Relaxed structures: amorphous SiO2/HfO2 with an oxide layer of 50% Sr and 50% Tc

Each slab has the added oxide between SiO2 below and HfO2 above. Learned potentials melted, quenched and relaxed it. DFT then relaxed only its middle, for up to 12 steps.

A slab (Hf24O114Si24Sr4Tc4), relaxed in r2SCAN:
170
Lattice="10.5 0 0 0 10.5 0 0 0 31" pbc="T T F"
O 7.487 4.775 5.307
O 4.785 4.361 5.416
O 6.222 2.207 5.579
O 9.976 4.324 5.74
O 2.153 3.563 5.776
O 9.567 6.902 5.772
Si 6.265 3.812 5.865
O 1.538 8.068 5.992
O 0.274 1.742 6.066
Si 8.825 5.439 6.069
O 6.051 10.086 6.139
O 8.296 1.01 6.232
O 9.984 9.557 6.161
Si 0.625 3.317 6.31
Si 3.409 4.463 6.299
O 2.889 5.972 6.321
O 4.306 8.141 6.396
Si 10.488 8.053 6.51
Si 6.728 1.001 6.563
Si 9.77 0.587 6.653
Si 2.859 7.511 6.76
Si 5.507 8.925 7.142
O 6.395 3.799 7.485
O 8.242 5.737 7.556
O 6.797 7.999 7.58
O 3.838 4.085 7.833
O 0.604 3.731 7.864
O 6.477 1.127 8.191
O 0.049 7.833 8.162
O 9.853 0.628 8.26
O 2.609 7.785 8.344
Si 7.15 6.618 8.373
Si 5.287 4.387 8.495
O 4.895 9.647 8.46
O 5.663 5.964 8.561
Si 1.246 8.166 9.179
Si 5.747 0.282 9.378
Si 0.397 3.326 9.448
O 1.174 9.699 9.622
Si 0.048 0.376 9.682
O 7.821 6.838 9.815
O 0.82 1.762 9.894
O 9.469 3.617 10.025
O 5.17 3.963 10.008
O 1.673 4.093 10.153
O 6.833 10.031 10.291
O 4.944 1.363 10.351
Sr 3.65 6.182 10.439
O 1.29 7.165 10.423
O 9.411 10.469 10.774
Si 4.853 2.809 11.132
Si 8.228 6.787 11.398
Si 7.979 9.934 11.478
O 3.449 3.246 11.787
Si 1.88 3.789 11.776
O 9.764 6.405 11.805
Si 0.839 6.678 11.94
O 8.043 8.339 11.864
O 7.35 5.571 12.016
O 3.754 7.786 11.96
Sr 9.146 2.549 12.122
O 6.01 3.161 12.206
O 1.824 5.404 12.207
O 0.87 2.941 12.584
O 7.737 0.436 12.685
O 1.306 7.781 13.021
Si 6.705 4.455 13.06
Si 2.95 7.839 13.322
O 5.544 5.337 13.744
O 7.739 3.628 13.93
O 3.296 9.145 14.236
O 3.283 6.544 14.292
O 0.95 0.36 14.499
O 9.413 9.148 14.487
Sr 6.965 1.309 14.835
Si 4.779 6.259 14.847
O 5.419 7.771 15.056
Si 4.401 9.03 15.439
Tc 10.45 9.979 15.499
O 4.994 0.005 15.727
O 4.792 5.386 16.188
O 9.32 0.55 16.418
O 0.752 8.721 16.491
O 10.065 4.988 16.742
O 3.663 8.557 16.81
O 8.501 7.207 16.854
O 5.713 2.351 16.954
O 6.98 9.735 17.013
O 7.474 4.454 17.16
O 1.197 0.587 17.302
Tc 8.709 5.596 17.495
Hf 5.061 4.098 17.601
Hf 5.575 0.49 17.765
O 3.25 3.369 17.801
Hf 2.236 9.298 17.903
O 3.556 0.332 18.347
Hf 7.324 8.407 18.358
Hf 9.978 0.62 18.479
O 7.584 1.282 18.524
O 6.591 6.5 18.455
Hf 2.313 1.933 18.644
O 4.025 5.923 19.001
O 0.338 2.273 19.114
O 9.178 5.802 19.195
O 5.751 9.386 19.247
O 8.904 9.435 19.165
O 2.264 7.91 19.417
O 1.007 10.101 19.535
O 1.518 5.168 19.619
O 5.511 4.133 19.689
O 5.55 1.55 19.831
O 8.214 3.51 19.852
Tc 7.469 2.042 20.187
Tc 2.753 6.103 20.231
Hf 5.914 6.144 20.259
O 2.925 2.315 20.558
O 7.48 7.693 20.602
O 8.848 1.044 20.709
O 4.635 7.44 20.993
Hf 4.679 3.046 21.154
Hf 8.951 6.099 21.234
Hf 1.438 8.929 21.212
Hf 5.085 9.305 21.173
Hf 8.685 9.351 21.236
O 10.069 7.789 21.279
Sr 0.47 2.54 21.526
O 3.639 4.907 21.455
O 2.119 6.999 21.597
O 6.644 2.434 21.71
O 7.061 5.333 21.711
O 3.254 9.944 21.67
O 10.298 4.895 21.833
O 6.849 10.091 21.803
O 10.472 10.23 21.872
O 1.605 3.627 23.431
O 5.107 3.624 23.429
O 8.602 3.626 23.428
O 1.609 8.877 23.435
O 5.102 8.875 23.428
O 8.604 8.874 23.431
O 1.605 0.904 23.627
O 5.103 0.903 23.628
O 8.604 0.901 23.625
O 1.605 6.155 23.625
O 5.105 6.152 23.623
O 8.605 6.154 23.625
Hf 3.354 5.04 23.911
Hf 6.854 5.04 23.912
Hf 10.354 5.042 23.913
Hf 3.353 10.29 23.917
Hf 6.852 10.29 23.913
Hf 10.354 10.291 23.916
Hf 1.604 2.377 25.015
Hf 5.104 2.377 25.016
Hf 8.603 2.378 25.013
Hf 1.606 7.626 25.017
Hf 5.105 7.627 25.013
Hf 8.605 7.627 25.016
O 3.352 1.231 25.442
O 6.854 1.232 25.438
O 10.354 1.232 25.44
O 3.355 3.672 25.387
O 6.854 3.674 25.389
O 10.351 3.674 25.387
O 3.356 6.479 25.438
O 6.855 6.481 25.437
O 10.355 6.481 25.44
O 3.358 8.922 25.393
O 6.852 8.923 25.388
O 10.353 8.923 25.391

A slab (Hf24O114Si24Sr4Tc4), relaxed in r2SCAN:
170
Lattice="10.5 0 0 0 10.5 0 0 0 31" pbc="T T F"
O 8.751 1.072 5.336
O 0.899 1.515 5.453
O 9.747 3.645 5.544
O 7.981 8.925 5.614
O 6.188 0.344 5.814
O 9.071 6.394 5.82
O 3.649 1.097 5.868
Si 9.928 2.061 5.924
Si 7.746 10.481 6.053
O 7.373 4.471 6.193
Si 8.949 4.845 6.325
Si 2.13 1.106 6.451
Si 8.864 7.868 6.495
O 10.311 8.581 6.574
Si 5.07 1.144 6.666
O 5.533 2.681 6.833
O 1.906 10.106 7.028
Si 6.373 3.944 7.343
O 9.815 1.931 7.553
O 2.064 2.247 7.585
O 8.029 0.079 7.659
O 5.334 5.141 7.684
Si 0.784 9.171 7.711
O 9.45 4.824 7.882
O 8.181 7.773 7.98
O 4.922 0.519 8.166
O 1.421 7.861 8.397
Si 9.256 0.728 8.492
O 7.304 3.575 8.637
O 10.433 10.126 8.723
O 3.167 4.187 8.833
Si 2.384 2.801 9.048
Si 4.35 5.271 8.952
O 3.718 6.763 9.032
Si 8.516 4.5 9.193
Si 8.036 7.443 9.541
Si 2.276 7.236 9.629
Si 4.633 0.97 9.683
O 0.904 2.833 9.703
O 7.863 5.872 9.726
O 3.164 1.59 9.777
O 9.107 1.336 9.981
O 5.288 5.095 10.247
O 6.796 8.169 10.335
O 5.653 2.012 10.401
O 9.382 7.867 10.382
O 9.233 3.863 10.472
O 1.674 5.971 10.472
Si 10.126 2.506 10.623
O 4.569 10.126 10.584
O 2.32 8.386 10.791
O 2.803 3.631 11.378
Si 2.391 5.11 11.689
Si 5.223 5.314 11.838
Si 5.85 2.296 12.016
Si 6.59 8.056 11.956
Si 9.535 8.054 11.973
O 0.021 2.057 12.106
O 3.752 5.911 12.19
O 0.202 9.22 12.226
Si 4.429 10.198 12.182
O 6.261 6.508 12.325
Si 1.819 8.761 12.27
O 5.525 3.845 12.473
O 8.073 8.58 12.544
O 7.232 1.832 12.564
O 4.663 1.244 12.687
O 5.498 9.055 12.656
O 2.881 9.931 12.717
O 9.923 6.765 12.828
O 1.374 5.06 12.972
Sr 2.209 2.292 13.144
Sr 8.947 0.606 13.155
O 1.802 7.618 13.408
Si 0.75 6.359 13.723
O 1.71 0.584 15.159
O 0.446 6.128 15.237
O 7.461 10.387 15.237
O 2.331 3.73 15.416
O 6.652 4.896 15.58
O 0.026 8.991 15.904
O 10.14 3.452 16.153
O 2.809 8.684 16.232
Tc 1.505 9.788 16.246
Tc 1.209 3.768 16.72
O 7.333 8.099 16.796
Tc 7.146 9.814 16.799
O 6.549 2.714 17.149
Sr 9.777 6.814 17.111
Tc 6.617 4.388 17.173
O 5.516 10.138 17.245
O 1.633 2.491 17.732
O 8.326 0.009 17.836
O 5.149 5.145 17.824
O 1.286 5.227 17.77
O 1.406 10.378 17.849
O 8.126 5.055 17.851
Sr 4.57 7.736 17.896
O 3.239 6.46 19.583
O 10.061 6.48 19.571
O 3.395 9.096 19.605
O 10.133 1.19 19.747
O 6.625 3.932 19.743
O 6.581 6.446 19.716
O 6.542 9.143 19.687
O 10.123 9.203 19.723
O 3.158 1.107 19.791
O 6.631 1.149 19.766
O 3.142 3.967 19.808
O 10.128 4.003 19.796
Hf 1.401 5.214 19.976
Hf 8.404 0.046 20.078
Hf 1.345 0.073 20.051
Hf 4.882 5.197 20.114
Hf 8.371 5.239 20.074
Hf 4.914 0.04 20.157
Hf 3.16 7.843 21.205
Hf 6.63 7.836 21.242
Hf 10.131 7.84 21.189
Hf 3.129 2.579 21.269
Hf 6.646 2.577 21.267
Hf 10.138 2.622 21.259
O 1.394 6.727 21.346
O 1.372 1.486 21.515
O 8.398 1.477 21.53
O 4.863 6.708 21.524
O 8.398 6.72 21.477
O 4.896 1.476 21.582
O 1.455 9.256 21.624
O 1.388 4.012 21.69
O 4.909 3.977 21.726
O 8.364 3.998 21.705
O 8.362 9.247 21.668
O 4.892 9.255 21.731
O 3.139 2.847 23.381
O 6.641 2.848 23.379
O 10.148 2.855 23.384
O 3.141 8.099 23.376
O 6.645 8.098 23.377
O 10.14 8.104 23.378
O 3.142 0.125 23.573
O 6.644 0.124 23.572
O 10.143 0.132 23.57
O 3.142 5.374 23.575
O 6.644 5.374 23.573
O 10.144 5.38 23.572
Hf 1.392 4.261 23.867
Hf 4.893 4.261 23.864
Hf 8.395 4.263 23.863
Hf 1.39 9.514 23.859
Hf 4.892 9.511 23.86
Hf 8.394 9.512 23.862
Hf 3.142 1.596 24.964
Hf 6.643 1.596 24.962
Hf 10.144 1.598 24.965
Hf 3.144 6.848 24.961
Hf 6.645 6.847 24.962
Hf 10.144 6.85 24.963
O 1.393 2.891 25.343
O 4.891 2.889 25.337
O 8.39 2.89 25.334
O 1.391 8.142 25.331
O 4.893 8.14 25.333
O 8.391 8.141 25.337
O 1.391 0.448 25.388
O 4.893 0.448 25.387
O 8.395 0.449 25.39
O 1.393 5.702 25.391
O 4.894 5.699 25.387
O 8.395 5.699 25.39

A slab (Hf24O114Si24Sr4Tc4), relaxed in r2SCAN:
170
Lattice="10.5 0 0 0 10.5 0 0 0 32" pbc="T T F"
O 8.5 3.417 5.494
O 6.526 1.433 6.013
Si 7.221 2.867 6.414
O 3.839 0.305 6.582
O 5.876 3.805 6.627
Si 9.366 3.855 6.884
Si 5.399 0.698 6.979
O 9.153 5.465 7.036
O 0.466 3.497 7.104
O 6.089 9.77 7.247
O 1.533 9.385 7.433
Si 2.679 0.043 7.73
O 3.312 3.668 7.727
O 8.234 2.994 7.766
O 7.688 7.738 7.824
Si 4.943 3.433 7.937
O 1.906 1.447 7.962
Si 1.785 3.06 8.029
O 5.182 1.82 8.169
Si 8.811 6.591 8.157
O 10.291 7.312 8.349
Si 6.584 8.789 8.414
Si 1.046 8.331 8.612
O 5.242 8.067 9.037
O 5.672 4.279 9.117
O 2.461 7.602 9.056
O 3.459 9.999 9.076
O 8.081 5.749 9.354
O 1.367 3.552 9.525
O 7.314 9.8 9.463
Si 3.756 8.474 9.608
O 0.505 9.265 9.826
Si 6.938 4.799 10.027
O 7.606 3.487 10.728
Si 7.555 9.841 11.043
Si 1.401 3.653 11.146
O 6.326 5.722 11.206
O 3.87 8.432 11.228
O 7.605 0.908 11.385
Si 0.013 9.119 11.351
O 8.905 9.078 11.446
O 5.341 2.355 11.451
O 2.878 3.178 11.549
Si 6.946 2.347 11.664
O 1.173 5.156 11.728
O 0.305 2.616 11.788
O 6.381 9.031 11.764
O 0.598 7.737 11.937
O 0.487 10.449 12.121
O 3.024 0.216 12.31
Si 4.225 3.065 12.403
Si 5.012 8.491 12.383
Si 0.416 6.284 12.634
Si 5.83 5.652 12.742
O 9.351 5.842 12.676
Si 0.224 1.372 12.825
O 4.718 4.512 12.887
O 5.133 7.058 13.073
O 7.203 2.652 13.243
O 9.341 1.21 13.617
O 4.014 2.167 13.72
O 4.751 9.463 13.674
O 7.02 5.433 13.798
Tc 2.972 0.562 13.94
O 1.422 1.627 13.946
Si 8.603 5.393 14.059
O 0.927 6.46 14.181
Si 7.912 1.63 14.28
O 6.928 0.301 14.372
O 9.194 4.008 14.618
O 2.209 9.761 14.725
Si 5.559 10.122 14.97
O 9.017 6.507 15.192
O 2.881 4.147 15.26
O 4.287 0.539 15.419
Si 0.105 6.471 15.617
O 8.207 1.945 15.819
O 5.982 9.274 16.242
Hf 9.823 3.206 16.384
O 0.456 5.043 16.352
O 0.045 1.017 16.625
O 0.316 7.697 16.639
Tc 2.495 4.374 16.868
Sr 8.191 10.137 16.865
O 2.744 6.03 17.216
O 1.236 2.995 17.351
O 2.95 1.036 17.623
O 3.764 3.671 17.785
Tc 1.298 0.813 17.866
O 8.829 3.517 17.97
O 6.177 7.072 18.12
Sr 4.388 9.024 18.051
O 1.309 9.56 18.128
O 8.972 6.334 18.296
Hf 0.046 7.774 18.646
O 8.609 8.63 18.797
O 8.175 0.794 18.967
Tc 7.536 6.906 19.154
O 0.732 1.269 19.436
O 1.072 6.328 19.405
Hf 8.449 2.617 19.681
O 5.843 9.919 19.719
Sr 4.727 4.679 19.951
O 7.185 5.48 20.075
O 6.645 2.992 20.425
O 0.09 8.973 20.466
O 7.175 7.958 20.561
Hf 7.868 10.03 20.576
O 3.127 1.117 20.732
O 10.006 3.63 20.663
O 3.086 9.071 20.698
O 2.594 4.013 20.763
Hf 0.866 5.169 21.028
Hf 1.5 10.38 21.101
O 9.122 1.201 21.269
Hf 4.747 10.431 21.331
O 9.542 6.312 21.479
O 4.521 6.551 21.483
O 6.688 0.557 21.819
Hf 2.931 2.661 22.229
O 1.506 6.668 22.229
Hf 3.236 7.712 22.265
Hf 10.201 7.942 22.299
O 1.23 1.408 22.374
Hf 6.367 2.518 22.394
Hf 10.014 2.573 22.403
Sr 6.804 6.462 22.426
O 4.594 1.485 22.64
O 8.536 9.037 22.553
O 4.887 3.921 22.692
O 8.198 3.56 22.849
O 1.14 3.907 22.837
O 4.693 9.097 22.822
O 1.363 9.231 22.783
O 3.04 2.622 24.465
O 6.537 2.625 24.467
O 10.043 2.629 24.463
O 3.042 7.873 24.456
O 6.541 7.877 24.46
O 10.041 7.879 24.464
O 3.041 5.147 24.652
O 6.543 5.152 24.655
O 10.04 5.156 24.661
O 3.043 10.4 24.658
O 6.543 10.404 24.653
O 10.043 10.405 24.65
Hf 1.288 4.037 24.947
Hf 4.791 4.032 24.946
Hf 8.292 4.039 24.948
Hf 1.292 9.287 24.942
Hf 4.793 9.287 24.942
Hf 8.293 9.288 24.943
Hf 3.042 1.37 26.049
Hf 6.543 1.37 26.048
Hf 10.043 1.372 26.045
Hf 3.042 6.621 26.04
Hf 6.542 6.623 26.043
Hf 10.042 6.626 26.049
O 1.288 2.664 26.421
O 4.787 2.665 26.425
O 8.294 2.664 26.418
O 1.294 7.916 26.415
O 4.791 7.915 26.414
O 8.291 7.918 26.416
O 1.29 0.222 26.471
O 4.795 0.224 26.47
O 8.293 0.222 26.471
O 1.294 5.475 26.472
O 4.792 5.474 26.466
O 8.29 5.476 26.477

A slab (Hf24O114Si24Sr4Tc4), relaxed in r2SCAN:
170
Lattice="10.5 0 0 0 10.5 0 0 0 31" pbc="T T F"
O 8.848 3.365 5.432
O 1.021 2.878 5.452
O 9.662 0.844 5.583
O 3.728 3.622 5.618
O 1.872 5.429 5.639
O 8.934 8.699 5.58
O 8.555 5.945 5.662
O 5.6 1.878 5.92
O 6.349 4.383 5.914
Si 10.038 2.383 5.972
Si 2.183 3.877 6.048
Si 7.954 4.515 6.178
O 3.03 7.819 6.266
Si 8.817 10.15 6.315
Si 5.149 3.364 6.366
Si 9.135 7.288 6.381
O 4.617 9.996 6.435
O 7.244 10.468 6.431
Si 1.817 6.752 6.594
O 0.26 7.228 6.559
Si 5.798 0.552 6.811
Si 4.233 8.568 7.101
O 5.679 7.827 7.296
O 10.024 2.492 7.6
O 2.139 3.711 7.669
O 8.223 7.359 7.74
O 8.171 4.303 7.794
O 9.385 9.998 7.816
O 4.959 3.397 7.994
O 2.187 6.271 8.106
O 5.723 0.973 8.393
Si 9.48 3.697 8.542
Si 6.803 7.678 8.465
O 0.044 4.913 8.645
O 3.749 8.803 8.615
O 1.15 9.013 8.613
Si 1.66 4.864 8.701
Si 10.202 9.527 9.097
Si 5.354 2.371 9.185
O 7.032 8.989 9.434
O 6.204 6.562 9.486
Si 2.461 8.849 9.569
O 10.474 0.384 9.923
O 6.529 2.942 10.146
O 9.438 3.156 10.057
O 2.329 4.425 10.096
O 9.46 8.456 10.079
O 4.043 2.304 10.157
O 2.497 10.188 10.502
O 2.323 7.621 10.591
Si 7.994 8.782 10.75
Si 2.813 3.055 10.842
Si 1.194 0.501 10.97
O 1.559 2.054 10.964
Si 5.978 6.659 11.108
Si 6.61 3.671 11.628
O 5.886 5.135 11.604
O 7.279 7.577 11.598
Si 9.512 3.383 11.658
O 4.62 7.317 11.687
O 8.278 10.094 11.658
O 8.155 4.18 11.996
Si 3.02 7.459 12.071
O 0.3 4.23 12.24
O 9.369 1.951 12.399
O 2.947 3.564 12.385
O 0.496 10.47 12.356
Si 9.395 0.344 12.581
O 2.314 6.07 12.637
O 6.092 2.812 12.835
Si 1.772 4.597 12.824
O 2.728 8.575 13.13
O 9.107 10.405 14.087
O 1.643 4.362 14.503
O 6.075 6.485 14.595
Sr 6.739 3.833 14.757
O 9.174 4.771 15.014
O 4.003 3.164 15.132
O 0.067 7.167 15.072
Sr 1.64 9.236 15.058
O 6.727 9.224 15.132
Tc 5.743 7.865 15.546
O 4.107 8.278 15.457
Hf 8.482 0.047 15.926
Tc 2.808 4.073 15.881
Tc 10.011 5.863 16.029
O 7.506 1.735 16.258
O 3.621 5.461 16.374
O 10.37 0.116 16.566
O 3.305 0.275 16.669
O 0.885 5.145 16.935
O 8.902 6.433 17.136
O 2.303 3.107 17.244
O 6.044 7.419 17.2
O 8.412 9.031 17.232
O 5.205 2.214 17.393
O 9.471 3.171 17.461
O 6.604 4.572 17.517
O 1.244 8.218 17.607
Tc 4.462 0.741 17.827
Hf 7.615 2.911 17.912
O 5.79 10.122 17.893
Hf 10.274 9.519 18.249
Hf 0.51 3.633 18.595
Hf 5.522 5.82 18.748
O 8.734 0.247 19.045
O 3.507 6.045 19.045
Hf 7.377 8.96 19.084
Hf 2.264 7.73 19.255
O 3.754 1.088 19.351
O 9.772 4.851 19.445
O 0.314 1.904 19.639
O 9.169 8.249 19.608
O 3.847 8.77 19.562
O 7.532 2.403 19.819
O 6.3 7.332 19.79
O 1.03 9.428 19.96
O 5.265 4.469 20.11
O 1.664 4.242 20.384
Hf 9.156 1.495 20.645
O 6.492 9.851 20.625
O 1.203 6.899 20.793
Hf 3.54 4.949 21.009
Sr 5.59 1.78 21.128
Hf 4.97 8.633 21.235
Sr 2.057 1.288 21.329
Hf 10.428 5.073 21.275
Hf 10.298 8.402 21.299
O 9.485 3.268 21.746
O 9.456 10.282 21.735
O 3.716 3.15 21.837
O 9.33 6.696 21.825
O 4.032 6.784 21.759
O 3.982 10.241 21.846
O 0.124 1.492 23.436
O 0.125 4.987 23.439
O 0.125 8.492 23.437
O 5.377 1.495 23.455
O 5.375 4.993 23.454
O 5.377 8.489 23.454
O 2.849 1.491 23.642
O 8.096 1.488 23.639
O 2.85 4.987 23.645
O 8.095 4.989 23.633
O 2.852 8.492 23.644
O 8.097 8.488 23.63
Hf 3.967 3.239 23.941
Hf 9.213 3.239 23.917
Hf 3.968 6.74 23.938
Hf 9.215 6.739 23.917
Hf 3.965 10.242 23.937
Hf 9.213 10.238 23.916
Hf 1.372 1.488 25.026
Hf 6.632 1.487 25.037
Hf 1.377 4.986 25.027
Hf 6.632 4.988 25.034
Hf 1.376 8.489 25.025
Hf 6.634 8.486 25.032
O 0.082 3.238 25.392
O 5.338 3.243 25.414
O 0.083 6.74 25.392
O 5.336 6.74 25.414
O 7.781 6.739 25.448
O 0.08 10.244 25.391
O 5.336 10.242 25.409
O 2.524 3.236 25.462
O 7.78 3.24 25.45
O 2.523 6.739 25.454
O 2.522 10.239 25.458
O 7.78 10.233 25.451

A slab (Hf24O114Si24Sr4Tc4), relaxed in r2SCAN:
170
Lattice="10.5 0 0 0 10.5 0 0 0 31" pbc="T T F"
O 0.058 4.29 5.235
O 0.013 8.662 5.227
O 9.067 2.102 5.344
O 8.322 10.027 5.306
O 1.52 6.485 5.478
O 8.272 7.332 5.501
O 6.614 1.457 5.625
O 2.605 4.09 5.6
O 2.578 8.879 5.567
O 8.034 4.657 5.697
Si 9.26 3.594 5.904
Si 9.034 8.709 5.877
Si 8.101 0.973 5.98
Si 1.323 4.971 5.975
Si 1.286 8.006 5.955
O 4.821 10.1 5.99
O 4.25 2.17 6.084
O 4.728 7.453 6.121
O 4.949 4.838 6.423
Si 3.943 8.838 6.417
Si 5.319 1.043 6.48
Si 3.852 3.66 6.513
Si 8.076 6.075 6.504
Si 5.199 6.271 7.127
O 6.773 6.34 7.388
O 9.481 3.463 7.521
O 9.126 8.83 7.501
O 8.233 0.871 7.603
O 1.112 4.947 7.603
O 9.29 6.03 7.586
O 1.049 8.034 7.568
O 3.565 8.89 7.996
O 5.707 0.946 8.071
O 3.523 3.583 8.073
Si 10.117 4.784 8.225
Si 10.39 8.672 8.504
O 4.507 6.543 8.575
Si 7.152 0.854 8.822
O 1.491 1.993 8.85
O 0.366 10.104 9.115
Si 3.847 7.899 9.238
Si 2.741 2.942 9.29
O 7.39 2.184 9.742
O 9.832 4.748 9.755
O 10.002 7.732 9.771
O 7.36 10.077 9.823
Si 0.716 0.988 9.883
O 3.785 1.995 10.105
Sr 7.677 5.536 10.12
O 2.607 7.403 10.134
O 4.8 8.775 10.205
O 2.249 4.113 10.282
O 9.875 1.669 10.462
Si 8.421 2.09 11.021
O 1.734 0.762 11.145
Si 9.935 7.723 11.418
Si 3.183 1.448 11.518
Si 7.621 9.89 11.459
O 8.938 8.987 11.737
O 8.319 3.512 11.772
Si 2.479 7.253 11.764
Si 4.706 9.264 11.767
Si 2.222 4.211 11.902
O 9.185 6.399 11.946
O 4.167 0.279 12.04
O 7.899 0.895 11.994
O 5.976 6.051 11.981
O 0.944 7.752 12.056
O 2.809 5.721 12.233
O 6.293 9.261 12.178
O 2.984 2.821 12.412
O 3.624 8.226 12.424
O 0.757 4.215 12.52
Hf 9.427 4.602 12.992
Tc 6.051 5.632 13.666
O 5.311 4.141 13.892
O 7.75 5.527 14.061
O 9.522 3.583 14.627
O 5.339 6.773 14.708
O 9.344 10.049 14.86
O 7.214 1.246 15.107
O 3.798 9.499 15.189
O 2.213 7.238 15.566
O 6.901 9.086 15.784
Tc 7.987 10.421 15.781
Si 9.326 3.812 16.211
Tc 2.906 8.62 16.314
O 7.764 3.711 16.644
O 9.914 5.306 16.563
O 10.152 2.688 17.042
O 1.764 9.66 17.041
Sr 6.368 7.28 17.426
O 8.412 0.288 17.487
O 5.237 5.027 17.534
Sr 2.802 5.398 17.541
O 3.958 8.024 17.604
O 8.938 8.041 17.954
Hf 6.644 3.932 18.232
Hf 9.992 6.329 18.25
O 1.215 7.133 18.411
O 7.832 5.7 18.696
O 0.734 4.449 18.914
Hf 10.323 2.612 18.996
Hf 8.539 9.537 19.144
O 6.235 2.053 19.23
O 3.624 2.415 19.158
O 0.937 0.985 19.498
O 8.463 3.415 19.569
O 6.74 8.919 19.596
Sr 2.021 9.049 19.659
O 3.026 5.48 19.936
O 9.008 0.955 20.108
O 6.024 4.774 20.263
O 4.53 10.344 20.278
Tc 4.267 1.589 20.483
O 9.9 5.987 20.496
O 9.937 8.954 20.491
Hf 7.926 5.378 20.672
Hf 7.428 1.993 20.791
Hf 1.264 4.958 20.874
O 0.467 3.068 21.074
Hf 4.458 5.403 21.253
Hf 0.284 0.98 21.433
O 4.65 7.318 21.415
O 7.703 7.233 21.495
Hf 5.905 8.865 21.475
O 2.951 1.566 21.572
O 5.358 2.472 21.567
O 6.968 0.114 21.814
Hf 9.86 7.586 21.896
O 7.849 3.706 21.961
O 1.316 6.92 21.986
O 1.511 10.032 21.962
O 2.946 4.39 22.145
O 9.166 1.123 22.91
O 4.258 9.501 23.138
O 1.117 1.695 23.259
O 0.773 4.88 23.33
O 9.081 6.017 23.372
O 9.253 8.848 23.428
O 5.664 5.231 23.488
O 6.569 8.606 23.569
Hf 2.172 3.4 23.734
Hf 2.457 0.055 23.769
Hf 7.156 3.713 23.755
Hf 7.598 10.451 23.837
O 6.461 1.791 23.91
Hf 2.064 6.662 23.991
O 1.606 8.631 24.106
O 3.484 1.951 24.261
Hf 7.735 7.135 24.517
Hf 10.155 1.636 24.679
O 3.1 4.857 24.74
O 8.789 3.131 24.801
Hf 9.944 4.944 24.897
Hf 4.943 8.771 24.972
Hf 10.328 8.915 25.138
O 7.666 5.207 25.203
O 3.647 7.185 25.198
O 8.978 0.093 25.345
O 0.976 0.187 25.29
Hf 5.071 1.542 25.343
O 0.752 3.325 25.322
Hf 4.954 5.444 25.303
O 0.527 6.604 25.383
O 3.749 10.334 25.502
O 6.262 10.352 25.463
O 6.032 7.157 25.736
O 5.401 3.492 25.817
O 8.794 7.893 25.91
